Relaxed structures: Sr2Pd4P3

Films of Sr2Pd4P3 with (100) faces were cut to different thicknesses. Each has the bulk's composition, and bare surfaces. Indices refer to the conventional cell of the ordered crystal (I-4m2). The in-plane lattice was held at the bulk's, and all atoms relaxed.

Sr2Pd4P3 (I-4m2), relaxed in r2SCAN+rVV10:
{"group": "I-4m2", "cell": {"a": 4.197, "c": 19.211}, "sites": [["P", "2c", 0, 0.5, 0.25], ["P", "4e", 0, 0, 0.4283], ["Pd", "4e", 0, 0, 0.3034], ["Pd", "4f", 0, 0.5, 0.0001], ["Sr", "4e", 0, 0, 0.1287]]}

The (100) surface of Sr2Pd4P3 (I-4m2), 4.2 Å film, relaxed in r2SCAN:
18
Lattice="19.2671 0 0 0 4.2171 0 0 0 15.088" pbc="T T F"
Pd 19.147 0 6.287
P 1.034 2.109 6.261
Sr 7.482 2.109 6.289
Pd 3.297 2.109 6.418
Pd 9.813 0 6.604
Sr 12.249 2.109 6.586
P 17.939 2.109 6.606
P 14.562 0 7.04
Pd 15.629 2.109 7.097
Pd 5.996 0 7.991
P 4.928 2.109 8.048
Sr 2.616 0 8.502
P 8.306 0 8.482
Pd 0.179 2.109 8.484
Pd 12.931 0 8.67
P 10.667 0 8.827
Sr 17.116 0 8.799
Pd 9.513 2.109 8.801

The (100) surface of Sr2Pd4P3 (I-4m2), 4.2 Å film, relaxed in PBEsol:
18
Lattice="19.1072 0 0 0 4.1728 0 0 0 15.088" pbc="T T F"
Pd 18.978 0 6.313
P 1.056 2.086 6.27
Sr 7.426 2.086 6.295
Pd 3.312 2.086 6.446
Pd 9.727 0 6.623
Sr 12.12 2.086 6.585
P 17.762 2.086 6.602
P 14.451 0 6.999
Pd 15.482 2.086 7.129
Pd 5.929 0 7.959
P 4.897 2.086 8.089
Sr 2.566 0 8.503
P 8.208 0 8.486
Pd 0.174 2.086 8.465
Pd 12.865 0 8.642
P 10.609 0 8.818
Sr 16.979 0 8.793
Pd 9.424 2.086 8.775

The (100) surface of Sr2Pd4P3 (I-4m2), 4.2 Å film, relaxed in r2SCAN+rVV10:
18
Lattice="19.2103 0 0 0 4.1975 0 0 0 15.088" pbc="T T F"
Pd 19.09 0 6.292
P 1.044 2.099 6.262
Sr 7.459 2.099 6.283
Pd 3.306 2.099 6.423
Pd 9.781 0 6.61
Sr 12.198 2.099 6.58
P 17.88 2.099 6.602
P 14.517 0 7.02
Pd 15.578 2.099 7.105
Pd 5.973 0 7.983
P 4.911 2.099 8.068
Sr 2.593 0 8.508
P 8.275 0 8.486
Pd 0.176 2.099 8.478
Pd 12.911 0 8.665
P 10.649 0 8.826
Sr 17.065 0 8.805
Pd 9.485 2.099 8.796

The (100) surface of Sr2Pd4P3 (I-4m2), 6.3 Å film, relaxed in r2SCAN:
27
Lattice="19.2671 0 0 0 4.2171 0 0 0 17.176" pbc="T T F"
Pd 15.651 2.109 6.164
Pd 19.145 0 6.277
P 14.587 0 6.439
Sr 12.305 2.109 6.438
P 1.141 2.109 6.454
P 18.02 2.109 6.477
Sr 7.172 2.109 6.563
Pd 3.499 2.109 6.717
Pd 9.637 0 6.784
Sr 2.252 0 8.588
Pd 5.761 0 8.588
P 8.129 0 8.588
P 11.238 0 8.588
Pd 13.587 0 8.588
Sr 16.827 0 8.588
P 4.779 2.109 8.588
Pd 9.761 2.109 8.588
Pd 19.176 2.109 8.588
Pd 9.637 0 10.392
Pd 3.499 2.109 10.459
Sr 7.172 2.109 10.613
P 14.587 0 10.737
P 1.141 2.109 10.722
Sr 12.305 2.109 10.738
P 18.02 2.109 10.699
Pd 19.145 0 10.899
Pd 15.651 2.109 11.012

The (100) surface of Sr2Pd4P3 (I-4m2), 6.3 Å film, relaxed in PBEsol:
27
Lattice="19.1072 0 0 0 4.1728 0 0 0 17.176" pbc="T T F"
Pd 15.495 2.086 6.215
Pd 19.003 0 6.364
P 14.458 0 6.463
P 1.166 2.086 6.478
Sr 12.172 2.086 6.461
P 17.829 2.086 6.5
Sr 7.123 2.086 6.573
Pd 3.49 2.086 6.721
Pd 9.566 0 6.775
Sr 2.269 0 8.588
Pd 5.74 0 8.588
P 8.089 0 8.588
P 11.124 0 8.588
Pd 13.458 0 8.588
Sr 16.669 0 8.588
P 4.755 2.086 8.588
Pd 9.648 2.086 8.588
Pd 19.029 2.086 8.588
Pd 9.566 0 10.401
Pd 3.49 2.086 10.455
Sr 7.123 2.086 10.603
P 14.458 0 10.713
P 1.166 2.086 10.698
Sr 12.172 2.086 10.715
P 17.829 2.086 10.676
Pd 19.003 0 10.812
Pd 15.495 2.086 10.961

The (100) surface of Sr2Pd4P3 (I-4m2), 6.3 Å film, relaxed in r2SCAN+rVV10:
27
Lattice="19.2103 0 0 0 4.1975 0 0 0 17.176" pbc="T T F"
Pd 15.598 2.099 6.181
Pd 19.095 0 6.305
P 14.538 0 6.445
Sr 12.251 2.099 6.438
P 1.153 2.099 6.458
P 17.957 2.099 6.486
Sr 7.15 2.099 6.556
Pd 3.503 2.099 6.714
Pd 9.609 0 6.778
Sr 2.258 0 8.588
Pd 5.749 0 8.588
P 8.11 0 8.588
P 11.199 0 8.588
Pd 13.541 0 8.588
Sr 16.772 0 8.588
P 4.769 2.099 8.588
Pd 9.723 2.099 8.588
Pd 19.127 2.099 8.588
Pd 9.609 0 10.398
Pd 3.503 2.099 10.462
Sr 7.15 2.099 10.62
P 14.538 0 10.731
P 1.153 2.099 10.718
Sr 12.251 2.099 10.738
P 17.957 2.099 10.69
Pd 19.095 0 10.871
Pd 15.598 2.099 10.995

The (100) surface of Sr2Pd4P3 (I-4m2), 8.4 Å film, relaxed in r2SCAN:
36
Lattice="19.2671 0 0 0 4.2171 0 0 0 19.264" pbc="T T F"
Pd 15.654 2.109 6.347
Pd 19.166 0 6.427
Sr 7.22 2.109 6.418
Sr 12.31 2.109 6.447
P 14.583 0 6.513
Pd 9.641 0 6.571
P 1.104 2.109 6.622
Pd 3.463 2.109 6.573
P 18.02 2.109 6.647
Pd 5.819 0 8.335
P 4.785 2.109 8.435
P 8.2 0 8.474
P 11.12 0 8.514
Pd 9.672 2.109 8.454
Sr 2.413 0 8.563
Pd 13.505 0 8.661
Sr 16.771 0 8.656
Pd 19.226 2.109 8.786
Pd 9.592 0 10.478
Pd 3.872 2.109 10.603
Sr 7.138 2.109 10.608
Sr 12.046 2.109 10.701
Pd 0.038 0 10.81
P 14.419 0 10.829
P 1.487 2.109 10.75
P 17.834 2.109 10.79
Pd 15.452 2.109 10.929
P 8.387 0 12.617
P 10.737 0 12.642
Pd 13.096 0 12.691
Pd 0.007 2.109 12.693
Sr 2.676 0 12.817
Sr 16.853 0 12.846
P 4.95 2.109 12.751
Pd 9.533 2.109 12.837
Pd 6.02 0 12.917

The (100) surface of Sr2Pd4P3 (I-4m2), 8.4 Å film, relaxed in PBEsol:
36
Lattice="19.1072 0 0 0 4.1728 0 0 0 19.264" pbc="T T F"
Sr 7.18 2.086 6.447
Pd 15.494 2.086 6.408
P 14.451 0 6.545
Pd 19.002 0 6.494
Sr 12.177 2.086 6.47
Pd 9.577 0 6.613
P 1.123 2.086 6.62
Pd 3.453 2.086 6.589
P 17.834 2.086 6.654
Pd 5.782 0 8.342
P 4.75 2.086 8.447
P 8.14 0 8.504
P 11.026 0 8.542
Pd 9.594 2.086 8.49
Sr 2.399 0 8.565
Pd 13.39 0 8.672
Sr 16.629 0 8.669
Pd 19.071 2.086 8.768
Pd 9.517 0 10.496
Pd 3.836 2.086 10.592
Sr 7.075 2.086 10.595
P 1.473 2.086 10.722
Sr 11.953 2.086 10.699
Pd 0.041 0 10.774
P 14.303 0 10.817
P 17.694 2.086 10.76
Pd 15.335 2.086 10.922
P 8.28 0 12.61
P 10.677 0 12.644
Pd 13.007 0 12.675
Pd 0.023 2.086 12.651
P 4.898 2.086 12.719
Sr 2.623 0 12.794
Sr 16.734 0 12.817
Pd 9.449 2.086 12.77
Pd 5.94 0 12.856

The (100) surface of Sr2Pd4P3 (I-4m2), 8.4 Å film, relaxed in r2SCAN+rVV10:
36
Lattice="19.2103 0 0 0 4.1975 0 0 0 19.264" pbc="T T F"
Pd 19.113 0 6.44
Sr 7.202 2.099 6.417
Sr 12.252 2.099 6.443
Pd 15.601 2.099 6.362
P 14.531 0 6.517
Pd 9.613 0 6.581
P 1.115 2.099 6.618
Pd 3.47 2.099 6.577
P 17.961 2.099 6.647
Pd 5.803 0 8.347
P 4.772 2.099 8.445
P 8.177 0 8.488
P 11.087 0 8.523
Pd 9.641 2.099 8.469
Sr 2.407 0 8.566
Pd 13.464 0 8.661
Sr 16.721 0 8.655
Pd 19.172 2.099 8.776
Pd 9.567 0 10.488
Pd 3.859 2.099 10.603
Sr 7.116 2.099 10.609
P 1.482 2.099 10.741
Sr 12.012 2.099 10.698
Pd 0.036 0 10.795
P 14.377 0 10.82
P 17.782 2.099 10.776
Pd 15.408 2.099 10.917
P 8.356 0 12.617
P 10.72 0 12.646
Pd 13.075 0 12.688
Pd 0.008 2.099 12.683
P 4.926 2.099 12.747
Sr 2.647 0 12.821
Sr 16.807 0 12.847
Pd 9.508 2.099 12.824
Pd 5.996 0 12.902
